Relaxed structures from a DFT study of Ga on Mo's site at the stacking fault on (110) in MoSi2 (I4/mmm)

They can include metastable forms and reference structures, such as a clean host or a free molecule. Learned potentials proposed many of the starting structures, and made any amorphous part.

A guest at one site (GaMo43Si88), relaxed in r2SCAN:
132
Lattice="9.035 0 0 4.4965 7.8366 0 -2.2587 0 24.8242" pbc="T T T"
Si 1.114 0.645 1.171
Si 5.633 0.645 1.171
Mo 3.383 1.959 1.173
Mo 7.901 1.959 1.173
Si 5.652 3.273 1.171
Si 10.168 3.273 1.171
Si 3.363 4.564 1.171
Si 7.881 4.564 1.171
Mo 5.631 5.877 1.174
Mo 10.149 5.878 1.175
Si 7.899 7.191 1.171
Si 12.416 7.191 1.171
Mo -0.001 0 3.436
Mo 4.518 0 3.437
Si 2.27 1.314 3.426
Si 6.786 1.313 3.432
Si 4.496 2.604 3.426
Si 9.015 2.605 3.432
Mo 2.248 3.918 3.437
Mo 6.767 3.918 3.435
Si 4.516 5.232 3.432
Si 9.035 5.232 3.435
Si 6.746 6.522 3.432
Si 11.262 6.522 3.435
Si 1.104 0.639 5.678
Si 5.637 0.641 5.69
Mo 3.383 1.959 5.697
Mo 7.9 1.959 5.698
Si 5.662 3.278 5.677
Si 10.164 3.276 5.69
Si 3.362 4.565 5.688
Si 7.88 4.563 5.704
Mo 5.631 5.877 5.697
Mo 10.149 5.877 5.711
Si 7.9 7.189 5.687
Si 12.417 7.19 5.704
Si 2.229 1.299 7.895
Si 4.537 2.619 7.893
Mo 4.536 0.002 7.963
Si 6.797 1.305 7.958
Si 9.004 2.613 7.958
Mo 2.23 3.916 7.963
Mo 6.764 3.923 7.956
Si 4.508 5.229 7.952
Si 9.027 5.225 7.962
Si 6.755 6.526 7.952
Si 11.271 6.529 7.962
Mo 4.499 7.832 7.955
Ga 3.384 1.958 10.027
Si 1.141 0.637 10.247
Si 5.727 0.601 10.232
Mo 7.9 1.959 10.229
Si 1.039 3.317 10.232
Si 5.625 3.282 10.247
Si 3.385 4.559 10.207
Si 7.886 4.582 10.223
Mo 5.631 5.878 10.21
Mo 10.149 5.878 10.224
Si 3.377 7.173 10.223
Si 7.878 7.195 10.208
Si 7.93 0.623 12.447
Si 3.385 0.675 12.419
Si 3.38 3.243 12.42
Si 7.87 3.296 12.446
Mo 3.368 5.866 12.449
Mo 7.892 5.889 12.45
Mo 1.111 1.946 12.455
Mo 5.654 1.972 12.456
Si 5.65 4.556 12.454
Si 10.168 4.566 12.462
Si 5.611 7.2 12.454
Si 10.129 7.19 12.462
Mo 2.251 0.004 14.685
Si 0.001 1.322 14.696
Si 4.53 1.308 14.691
Si 2.235 2.61 14.691
Si 6.765 2.598 14.696
Mo 4.514 3.916 14.685
Mo 9.02 3.926 14.687
Si 2.262 5.226 14.695
Si 6.777 5.233 14.696
Si 4.484 6.523 14.696
Si 8.999 6.529 14.695
Mo 11.277 7.83 14.687
Mo 1.124 1.96 16.949
Mo 5.641 1.959 16.949
Si -1.146 0.643 16.955
Si 3.37 0.646 16.953
Si 3.395 3.273 16.953
Si 7.911 3.276 16.955
Si 1.103 4.564 16.956
Si 5.619 4.564 16.953
Mo 3.372 5.877 16.953
Mo 7.89 5.879 16.953
Si 5.643 7.192 16.953
Si 10.159 7.192 16.956
Mo 2.258 0.001 19.214
Mo 6.776 0 19.213
Si 0.01 1.314 19.213
Si 4.527 1.314 19.213
Si 2.239 2.605 19.214
Si 6.755 2.604 19.214
Mo 4.507 3.918 19.214
Mo 9.024 3.918 19.213
Si 2.258 5.232 19.214
Si 6.775 5.232 19.214
Si 4.487 6.523 19.214
Si 9.004 6.523 19.215
Si -1.144 0.646 21.474
Si 3.373 0.646 21.474
Mo 1.124 1.959 21.474
Mo 5.642 1.959 21.475
Si 3.392 3.273 21.474
Si 7.91 3.273 21.474
Si 1.104 4.564 21.475
Si 5.622 4.564 21.475
Mo 3.372 5.878 21.475
Mo 7.89 5.878 21.475
Si 5.641 7.191 21.475
Si 10.158 7.191 21.475
Mo 2.259 0 23.736
Mo 6.776 0 23.737
Si 0.01 1.314 23.734
Si 4.527 1.314 23.735
Si 2.239 2.605 23.734
Si 6.756 2.605 23.735
Mo 4.507 3.918 23.737
Mo 9.024 3.918 23.736
Si 2.258 5.232 23.735
Si 6.775 5.232 23.735
Si 4.487 6.523 23.735
Si 9.004 6.523 23.736

A guest at one site (GaMo43Si88), relaxed in r2SCAN:
132
Lattice="9.035 0 0 4.4965 7.8366 0 -2.2587 0 24.8242" pbc="T T T"
Si 1.118 0.647 1.142
Si 12.414 7.189 1.141
Si 5.631 0.647 1.158
Mo 3.387 1.962 1.172
Mo 7.899 1.962 1.177
Si 5.652 3.273 1.163
Si 10.168 3.274 1.158
Si 3.363 4.563 1.158
Si 7.88 4.563 1.163
Mo 5.633 5.875 1.177
Mo 10.145 5.875 1.171
Si 7.901 7.19 1.158
Mo 0 0 3.406
Mo 4.518 0 3.44
Si 2.283 1.322 3.386
Si 6.779 1.314 3.415
Si 4.498 2.606 3.431
Si 9.017 2.611 3.414
Mo 2.248 3.918 3.439
Si 4.514 5.226 3.414
Si 9.033 5.231 3.431
Si 6.752 6.522 3.415
Si 11.249 6.515 3.386
Mo 6.766 3.918 3.472
Si 1.152 0.671 5.529
Si 12.379 7.166 5.53
Si 5.628 0.651 5.692
Mo 7.912 1.942 5.715
Mo 3.374 1.953 5.703
Si 5.644 3.268 5.703
Si 10.165 3.279 5.689
Si 3.367 4.557 5.688
Si 7.887 4.569 5.703
Mo 5.619 5.895 5.714
Mo 10.156 5.884 5.703
Si 7.904 7.185 5.692
Ga 0 0.001 7.702
Mo 4.518 0 7.998
Si 2.287 1.328 7.974
Si 6.75 1.358 7.988
Si 4.488 2.608 7.974
Si 9.002 2.663 7.989
Mo 2.249 3.919 7.971
Mo 6.766 3.919 7.998
Si 4.53 5.174 7.989
Si 9.044 5.229 7.974
Si 6.781 6.48 7.988
Si 11.246 6.509 7.973
Si 5.673 0.647 10.239
Mo 3.358 1.946 10.228
Mo 7.926 1.968 10.235
Si 1.112 3.266 10.245
Si 5.596 3.272 10.235
Si 3.386 4.57 10.245
Si 7.937 4.565 10.236
Mo 5.607 5.869 10.234
Mo 10.175 5.891 10.229
Si 7.859 7.19 10.24
Si 1.097 0.648 10.28
Si 3.4 7.189 10.279
Mo 5.636 1.958 12.435
Mo 7.895 5.878 12.436
Si 3.4 0.645 12.452
Si 7.917 0.65 12.469
Mo 1.12 1.968 12.456
Si 3.361 3.27 12.457
Si 7.872 3.273 12.455
Si 5.659 4.564 12.454
Si 10.171 4.566 12.457
Mo 3.377 5.868 12.455
Si 5.614 7.186 12.469
Si 10.131 7.192 12.453
Mo 6.773 0 14.681
Si 0.012 1.311 14.705
Si 4.528 1.312 14.699
Si 2.237 2.607 14.702
Si 6.751 2.607 14.699
Mo 4.509 3.918 14.679
Mo 9.021 3.919 14.68
Si 2.258 5.229 14.702
Si 6.779 5.229 14.699
Si 4.483 6.525 14.705
Si 9.003 6.524 14.699
Mo 6.758 7.835 14.681
Mo 1.125 1.959 16.947
Mo 5.642 1.959 16.947
Mo 3.372 5.878 16.947
Mo 7.89 5.878 16.947
Si -1.147 0.644 16.959
Si 3.372 0.645 16.959
Si 3.396 3.274 16.958
Si 7.912 3.274 16.957
Si 1.101 4.562 16.958
Si 5.619 4.562 16.957
Si 5.643 7.192 16.959
Si 10.16 7.192 16.959
Mo 2.259 0 19.21
Mo 6.776 0 19.21
Si 0.011 1.314 19.214
Si 4.529 1.315 19.214
Si 2.238 2.604 19.214
Si 6.755 2.604 19.214
Mo 4.507 3.919 19.209
Mo 9.025 3.918 19.21
Si 2.259 5.233 19.214
Si 6.776 5.232 19.213
Si 4.486 6.522 19.214
Si 9.003 6.522 19.213
Si -1.144 0.645 21.469
Si 3.373 0.645 21.47
Mo 1.124 1.959 21.472
Mo 5.642 1.959 21.472
Si 3.393 3.273 21.47
Si 7.91 3.273 21.47
Si 1.104 4.564 21.47
Si 5.621 4.563 21.47
Mo 3.372 5.878 21.472
Mo 7.889 5.877 21.472
Si 5.641 7.191 21.47
Si 10.158 7.191 21.469
Mo 2.259 0 23.734
Mo 6.776 0 23.733
Si 0.012 1.315 23.724
Si 4.527 1.314 23.725
Si 2.24 2.606 23.725
Si 6.755 2.605 23.725
Mo 4.507 3.918 23.736
Mo 9.024 3.918 23.735
Si 2.258 5.231 23.725
Si 6.774 5.231 23.725
Si 4.487 6.522 23.726
Si 9.002 6.522 23.724

A guest at one site (GaMo43Si88), relaxed in r2SCAN:
132
Lattice="9.035 0 0 4.4965 7.8366 0 -2.2587 0 24.8242" pbc="T T T"
Si 1.108 0.642 1.139
Si 5.657 3.277 1.139
Si 5.637 0.647 1.153
Mo 3.383 1.959 1.153
Mo 7.9 1.959 1.176
Si 10.164 3.272 1.152
Si 3.366 4.568 1.153
Si 7.879 4.563 1.164
Mo 5.631 5.878 1.176
Mo 10.149 5.878 1.209
Si 7.896 7.187 1.153
Si 12.418 7.192 1.164
Si 2.254 1.306 3.32
Si 4.511 2.613 3.32
Mo 0.015 0.01 3.442
Si 6.783 1.309 3.422
Si 9.017 2.609 3.422
Mo 6.75 3.909 3.441
Si 4.512 5.233 3.423
Si 9.022 5.225 3.434
Si 6.749 6.522 3.423
Si 11.275 6.53 3.434
Mo 4.511 0.009 3.452
Mo 2.254 3.91 3.452
Si 1.077 0.625 5.706
Si 5.681 0.59 5.706
Ga 3.383 1.959 5.664
Mo 7.9 1.959 5.711
Si 5.689 3.294 5.706
Si 10.119 3.329 5.706
Si 3.339 4.637 5.708
Si 7.874 4.56 5.699
Mo 5.631 5.878 5.71
Mo 10.148 5.878 5.712
Si 7.923 7.118 5.708
Si 12.423 7.194 5.699
Mo 0.014 0.007 7.978
Mo 4.514 0.003 7.978
Si 6.786 1.307 7.98
Si 9.016 2.612 7.979
Mo 2.252 3.916 7.978
Mo 6.753 3.912 7.978
Si 4.514 5.23 7.982
Si 9.021 5.223 7.974
Si 6.749 6.525 7.982
Si 11.277 6.532 7.974
Si 2.268 1.31 8.056
Si 4.499 2.609 8.056
Si 1.131 0.642 10.244
Si 5.668 0.647 10.235
Mo 3.383 1.96 10.241
Mo 7.9 1.959 10.218
Si 1.098 3.272 10.234
Si 5.635 3.277 10.245
Si 3.396 4.568 10.235
Si 7.902 4.563 10.227
Mo 5.631 5.878 10.225
Mo 10.149 5.878 10.19
Si 3.36 7.192 10.227
Si 7.866 7.187 10.235
Si 7.918 0.648 12.445
Mo 1.123 1.962 12.43
Mo 5.643 1.956 12.431
Si 7.883 3.271 12.445
Si 10.165 4.572 12.443
Mo 3.368 5.881 12.431
Mo 7.895 5.874 12.43
Si 10.132 7.183 12.443
Si 3.405 0.644 12.452
Si 3.36 3.274 12.452
Si 5.651 4.566 12.451
Si 5.611 7.189 12.451
Mo 2.259 0 14.671
Si 0.011 1.312 14.691
Si 4.53 1.311 14.692
Si 2.235 2.606 14.692
Si 6.755 2.606 14.691
Mo 4.507 3.918 14.671
Mo 9.024 3.918 14.673
Si 2.26 5.23 14.691
Si 6.778 5.229 14.693
Si 4.484 6.525 14.693
Si 9.002 6.524 14.691
Mo 11.272 7.836 14.673
Si -1.147 0.644 16.95
Mo 1.124 1.958 16.94
Mo 5.642 1.959 16.94
Si 7.913 3.274 16.95
Mo 3.373 5.877 16.94
Mo 7.89 5.877 16.939
Si 10.161 7.192 16.95
Si 3.37 0.643 16.951
Si 3.395 3.274 16.95
Si 1.101 4.562 16.95
Si 5.619 4.562 16.951
Si 5.644 7.193 16.951
Mo 2.259 0 19.205
Mo 6.776 0 19.205
Si 0.011 1.314 19.206
Si 4.529 1.314 19.207
Si 2.238 2.604 19.206
Si 6.755 2.604 19.207
Mo 4.508 3.919 19.205
Mo 9.025 3.918 19.205
Si 2.259 5.233 19.207
Si 6.777 5.233 19.207
Si 4.486 6.522 19.207
Si 9.003 6.522 19.207
Si -1.146 0.645 21.463
Si 3.373 0.645 21.464
Mo 1.124 1.959 21.469
Mo 5.641 1.959 21.471
Si 3.394 3.274 21.463
Si 7.91 3.274 21.464
Si 1.103 4.564 21.464
Si 5.622 4.564 21.464
Mo 3.372 5.877 21.471
Mo 7.89 5.877 21.472
Si 5.641 7.191 21.464
Si 10.157 7.191 21.464
Si 0.008 1.313 23.709
Si 4.528 1.313 23.722
Si 2.24 2.605 23.709
Si 6.755 2.605 23.721
Mo 4.508 3.919 23.735
Mo 9.023 3.921 23.738
Si 2.258 5.233 23.722
Si 6.776 5.233 23.725
Si 4.487 6.522 23.722
Si 9.003 6.522 23.725
Mo 6.757 7.834 23.738
Mo 11.271 7.836 23.735

A guest at one site (GaMo43Si88), relaxed in r2SCAN:
132
Lattice="9.035 0 0 4.4965 7.8366 0 -2.2587 0 24.8242" pbc="T T T"
Si 1.079 0.625 1.174
Si 5.684 0.59 1.177
Ga 3.383 1.959 1.156
Mo 7.901 1.959 1.177
Si 5.687 3.294 1.174
Si 10.117 3.328 1.176
Si 3.34 4.636 1.176
Si 7.878 4.562 1.174
Mo 5.631 5.878 1.177
Mo 10.149 5.878 1.179
Si 7.922 7.119 1.177
Si 12.42 7.193 1.174
Mo 0.017 0.01 3.443
Mo 4.515 0.004 3.44
Mo 2.251 3.914 3.44
Mo 6.749 3.908 3.443
Si 9.021 5.224 3.445
Si 11.276 6.53 3.445
Si 2.263 1.311 3.542
Si 6.784 1.31 3.455
Si 4.503 2.607 3.542
Si 9.017 2.608 3.455
Si 4.512 5.232 3.455
Si 6.75 6.523 3.455
Si 1.106 0.641 5.733
Si 5.635 0.646 5.723
Mo 3.383 1.96 5.731
Mo 7.9 1.959 5.71
Si 5.66 3.278 5.733
Si 10.166 3.272 5.723
Si 3.364 4.566 5.723
Si 7.875 4.561 5.711
Mo 5.631 5.878 5.71
Mo 10.149 5.878 5.68
Si 7.898 7.189 5.723
Si 12.422 7.194 5.711
Mo 0 0 7.978
Si 2.269 1.311 7.99
Si 6.789 1.311 7.978
Si 4.497 2.608 7.989
Si 9.012 2.608 7.978
Mo 2.247 3.921 7.975
Mo 6.767 3.919 7.977
Si 4.519 5.231 7.978
Si 9.036 5.23 7.974
Si 6.744 6.524 7.978
Si 11.261 6.525 7.974
Mo 9.016 7.834 7.975
Si 1.14 0.646 10.225
Si 5.661 0.647 10.224
Mo 3.383 1.959 10.22
Mo 7.9 1.959 10.219
Si 1.105 3.272 10.224
Si 5.625 3.272 10.226
Si 3.391 4.566 10.225
Si 7.909 4.566 10.223
Mo 5.631 5.877 10.22
Mo 10.149 5.878 10.217
Si 3.353 7.189 10.224
Si 7.871 7.189 10.224
Si 3.402 0.647 12.437
Si 7.919 0.647 12.435
Mo 1.124 1.959 12.43
Mo 5.642 1.959 12.431
Si 3.364 3.271 12.437
Si 7.881 3.271 12.436
Si 5.65 4.566 12.436
Si 10.167 4.566 12.435
Mo 3.372 5.877 12.43
Mo 7.89 5.877 12.429
Si 5.612 7.189 12.437
Si 10.13 7.188 12.436
Mo 2.258 0 14.671
Si 0.011 1.311 14.68
Si 4.529 1.311 14.681
Si 2.236 2.606 14.68
Si 6.753 2.606 14.681
Mo 4.507 3.918 14.671
Mo 9.024 3.918 14.671
Si 2.26 5.229 14.681
Si 6.778 5.23 14.681
Si 4.484 6.525 14.681
Si 9.001 6.524 14.681
Mo 11.271 7.836 14.671
Si -1.148 0.643 16.937
Si 3.371 0.643 16.938
Mo 1.124 1.959 16.937
Mo 5.642 1.959 16.938
Si 3.396 3.275 16.937
Si 7.912 3.275 16.938
Si 1.101 4.562 16.938
Si 5.62 4.563 16.938
Mo 3.372 5.877 16.938
Mo 7.89 5.877 16.94
Si 5.644 7.192 16.938
Si 10.16 7.192 16.938
Mo 6.775 0 19.204
Si 0.009 1.314 19.183
Si 4.529 1.314 19.196
Si 2.239 2.605 19.183
Si 6.754 2.605 19.195
Mo 4.509 3.919 19.204
Mo 9.023 3.921 19.206
Si 2.259 5.234 19.196
Si 6.777 5.233 19.199
Si 4.486 6.521 19.195
Si 9.003 6.522 19.199
Mo 6.757 7.834 19.206
Si -1.15 0.642 21.438
Mo 1.124 1.959 21.446
Si 3.399 3.277 21.438
Si 3.378 0.647 21.45
Mo 5.641 1.959 21.47
Si 7.905 3.272 21.451
Si 1.107 4.567 21.45
Si 5.62 4.563 21.462
Mo 3.372 5.878 21.47
Mo 7.89 5.878 21.501
Si 5.637 7.188 21.451
Si 10.16 7.192 21.463
Si 0 1.308 23.621
Si 2.248 2.611 23.621
Mo 2.255 0.007 23.742
Mo 6.793 0.01 23.735
Si 4.524 1.31 23.719
Si 6.759 2.609 23.719
Mo 4.491 3.909 23.735
Mo 9.028 3.911 23.742
Si 2.253 5.231 23.719
Si 6.763 5.225 23.731
Si 4.492 6.524 23.719
Si 9.017 6.531 23.731

A guest at one site (GaMo43Si88), relaxed in r2SCAN:
132
Lattice="9.035 0 0 4.4965 7.8366 0 -2.2587 0 24.8242" pbc="T T T"
Si 1.118 0.649 1.191
Mo 7.884 1.95 1.177
Mo 3.386 1.953 1.172
Si 5.646 3.272 1.192
Si 10.155 3.265 1.18
Si 3.376 4.571 1.18
Si 7.885 4.565 1.191
Mo 5.648 5.887 1.177
Mo 10.145 5.883 1.172
Si 12.414 7.187 1.192
Si 5.64 0.65 1.284
Si 7.892 7.186 1.284
Mo 0 0 3.443
Si 9.012 2.603 3.448
Mo 2.248 3.918 3.413
Mo 6.765 3.918 3.443
Si 4.519 5.234 3.448
Mo 4.517 0 3.466
Si 2.264 1.313 3.46
Si 6.792 1.318 3.471
Si 4.5 2.608 3.46
Si 9.031 5.229 3.46
Si 6.739 6.519 3.471
Si 11.267 6.524 3.46
Si 1.111 0.645 5.715
Si 5.631 0.645 5.727
Mo 3.381 1.963 5.707
Mo 7.901 1.96 5.71
Si 5.654 3.276 5.715
Si 10.172 3.275 5.711
Si 3.36 4.562 5.711
Si 7.878 4.562 5.715
Mo 5.63 5.877 5.71
Mo 10.151 5.875 5.707
Si 7.901 7.192 5.727
Si 12.42 7.192 5.714
Mo 0.001 0.001 7.977
Mo 4.518 0.001 7.978
Si 2.271 1.313 7.973
Si 6.79 1.313 7.974
Si 4.495 2.608 7.973
Si 9.014 2.608 7.972
Mo 2.248 3.919 7.975
Mo 6.766 3.919 7.977
Si 4.518 5.23 7.972
Si 9.037 5.23 7.973
Si 6.742 6.525 7.974
Si 11.262 6.525 7.973
Si 1.143 0.648 10.217
Si 5.661 0.648 10.219
Mo 3.383 1.96 10.218
Mo 7.901 1.959 10.218
Si 1.106 3.271 10.218
Si 5.623 3.271 10.218
Si 3.391 4.566 10.217
Si 7.909 4.566 10.217
Mo 5.631 5.877 10.218
Mo 10.149 5.878 10.218
Si 3.354 7.189 10.218
Si 7.871 7.189 10.219
Si 3.402 0.648 12.429
Si 7.919 0.647 12.429
Mo 1.124 1.959 12.429
Mo 5.642 1.959 12.429
Si 3.364 3.271 12.43
Si 7.882 3.271 12.43
Si 5.65 4.565 12.429
Si 10.167 4.565 12.43
Mo 3.372 5.877 12.429
Mo 7.89 5.877 12.429
Si 5.612 7.189 12.428
Si 10.13 7.189 12.43
Mo 2.259 -0.001 14.669
Si 0.011 1.312 14.674
Si 4.53 1.312 14.673
Si 2.236 2.607 14.674
Si 6.754 2.607 14.675
Mo 4.506 3.918 14.67
Mo 9.024 3.918 14.672
Si 2.259 5.229 14.675
Si 6.777 5.229 14.674
Si 4.483 6.524 14.673
Si 9.002 6.524 14.674
Mo 11.272 7.836 14.67
Si -1.148 0.644 16.933
Si 3.372 0.644 16.92
Mo 1.122 1.962 16.94
Mo 5.643 1.959 16.938
Si 3.395 3.275 16.932
Si 7.913 3.274 16.936
Si 1.101 4.562 16.937
Si 5.619 4.561 16.933
Mo 3.371 5.877 16.938
Mo 7.891 5.874 16.94
Si 5.642 7.192 16.92
Si 10.162 7.192 16.933
Mo 2.259 0 19.181
Mo 6.776 0 19.204
Si 0.006 1.313 19.187
Si 4.534 1.317 19.176
Si 2.242 2.608 19.187
Si 6.753 2.603 19.199
Mo 4.507 3.918 19.204
Mo 9.024 3.918 19.234
Si 2.261 5.234 19.199
Si 6.773 5.229 19.187
Si 4.48 6.519 19.176
Si 9.008 6.524 19.187
Si 3.381 0.65 21.363
Si 5.632 7.187 21.363
Si -1.141 0.649 21.455
Mo 5.625 1.949 21.47
Mo 1.127 1.953 21.475
Si 3.387 3.272 21.456
Si 7.897 3.265 21.467
Si 1.117 4.571 21.467
Si 5.626 4.565 21.455
Mo 3.389 5.887 21.47
Mo 7.886 5.883 21.475
Si 10.155 7.187 21.456
Ga 2.259 0 23.736
Mo 6.776 0 23.736
Si 4.563 1.334 23.736
Si -0.041 1.369 23.736
Si 6.754 2.603 23.736
Si 2.216 2.677 23.736
Mo 4.507 3.918 23.736
Mo 9.024 3.918 23.736
Si 2.26 5.233 23.736
Si 6.798 5.16 23.736
Si 4.451 6.502 23.736
Si 9.055 6.467 23.736
